Relaxed structures: MgAlSe2I

In MgAlSe2I, every Al atom was replaced by Sc, Ga or In. Each began in the structure of MgAlSe2I, and the atoms and the lattice relaxed within its symmetry.

MgScSe2I (P2/m), held on the lattice of MgAlSe2I, relaxed in PBEsol (VASP):
{"group": "P2/m", "cell": {"a": 4.61, "b": 3.693, "c": 8.068, "beta": 100.62}, "sites": [["I", "1c", 0, 0, 0.5], ["Mg", "1h", 0.5, 0.5, 0.5], ["Sc", "1d", 0.5, 0, 0], ["Se", "2n", 0.3195, 0.5, 0.1813]]}
